Relaxed structures: In0.4375Ga0.5625As/In0.4375Al0.5625As on In0.25Al0.75As(001)

Each layer is strained to the substrate's lattice, and an alloy is one quasirandom cell.

Bulk In0.4375Al0.5625As, strained in its (001) plane (9 Al, 16 As and 7 In atoms), relaxed in r2SCAN+rVV10:
32
Lattice="8.1614 0 0 0 8.1614 0 0 0 11.8327" pbc="T T T"
Al 4.112 4.109 0.791
In 8.124 4.117 0.795
Al 4.115 8.127 0.799
In 8.127 8.124 0.795
As 2.145 4.191 2.222
As 2.136 8.053 2.245
As 6.007 4.081 2.334
As 6.022 8.16 2.356
In 2.09 2.054 3.725
Al 6.075 2.054 3.728
Al 2.086 6.107 3.72
Al 6.076 6.107 3.724
As 0 6.024 5.042
As 8.056 2.137 5.152
As 4.082 6.12 5.174
As 4.195 2.039 5.285
Al 4.108 4.112 6.607
Al 8.126 4.115 6.596
Al 4.113 8.129 6.607
In 8.124 8.128 6.603
As 2.045 4.083 7.928
As 2.147 0.002 8.02
As 6.107 4.193 8.042
As 6.005 8.055 8.135
In 2.104 2.066 9.587
In 6.064 2.064 9.586
In 2.1 6.099 9.589
Al 6.07 6.102 9.589
As 8.06 6.12 10.976
As 0.004 2.041 11.091
As 4.197 6.109 11.183
As 4.085 2.046 11.298

A superlattice of the two layers (14 Al, 48 As, 14 Ga and 20 In atoms), relaxed in r2SCAN:
96
Lattice="8.1614 0 0 0 8.1614 0 0 0 35.4778" pbc="T T T"
In 8.128 4.119 0.74
In 8.129 8.123 0.745
Ga 4.115 4.112 0.766
Ga 4.116 8.126 0.811
As 2.138 4.164 2.189
As 2.12 8.073 2.227
As 6.021 4.095 2.294
As 6.044 8.149 2.333
In 2.082 2.054 3.718
Ga 6.068 2.06 3.702
Ga 2.091 6.101 3.677
Ga 6.078 6.105 3.709
As 0.007 6.037 5.023
As 8.047 2.133 5.135
As 4.08 6.12 5.15
As 4.188 2.036 5.262
Ga 4.107 4.113 6.587
Ga 8.12 4.122 6.566
Ga 4.118 8.124 6.597
In 8.126 8.13 6.594
As 2.041 4.083 7.913
As 2.149 0.004 8.013
As 6.104 4.186 8.03
As 6.013 8.058 8.129
In 2.108 2.072 9.58
In 6.067 2.067 9.584
In 2.096 6.095 9.576
Ga 6.066 6.096 9.577
As 8.056 6.113 10.974
As 0.009 2.045 11.092
As 4.188 6.095 11.169
As 4.087 2.058 11.29
Ga 4.12 4.113 12.644
In 8.125 4.118 12.641
Ga 4.119 8.123 12.61
In 8.125 8.121 12.624
As 2.148 4.191 14.077
As 2.152 8.047 14.055
As 6.009 0.002 14.168
As 6.013 4.076 14.191
In 2.112 2.032 15.546
Ga 6.036 2.033 15.586
Ga 2.124 6.126 15.565
Ga 6.053 6.127 15.559
As 8.159 6.127 16.825
As 8.068 2.035 16.93
As 4.102 6.131 17.075
As 4.162 2.028 17.179
Al 4.112 4.108 18.5
In 8.122 4.117 18.484
Al 4.114 8.131 18.542
In 8.124 8.126 18.492
As 2.139 4.173 19.928
As 6.01 4.095 20.04
As 2.124 8.07 19.966
As 6.032 8.149 20.078
Al 6.077 2.057 21.437
Al 2.083 6.104 21.423
In 2.086 2.056 21.459
Al 6.079 6.105 21.451
As 0.004 6.022 22.762
As 8.048 2.138 22.876
As 4.076 6.12 22.891
As 4.201 2.039 23.006
Al 4.107 4.112 24.33
Al 8.126 4.116 24.318
Al 4.111 8.129 24.332
In 8.123 8.127 24.33
As 2.043 4.084 25.653
As 2.146 0.002 25.751
As 6.108 4.195 25.766
As 6.004 8.054 25.864
In 2.1 2.07 27.32
In 6.069 2.068 27.316
In 2.097 6.096 27.323
Al 6.075 6.099 27.32
As 8.057 6.114 28.722
As 0.003 2.047 28.837
As 4.199 6.099 28.91
As 4.085 2.056 29.024
Al 4.113 8.128 30.339
Al 4.113 4.11 30.371
In 8.121 4.117 30.393
In 8.124 8.124 30.374
As 2.154 4.197 31.817
As 2.158 8.045 31.796
As 5.994 0.004 31.912
As 5.995 4.075 31.935
In 2.116 2.034 33.288
Al 6.046 2.032 33.324
Al 2.118 6.128 33.309
Al 6.059 6.127 33.295
As 8.158 6.126 34.551
As 8.071 2.036 34.666
As 4.105 6.132 34.804
As 4.172 2.027 34.915
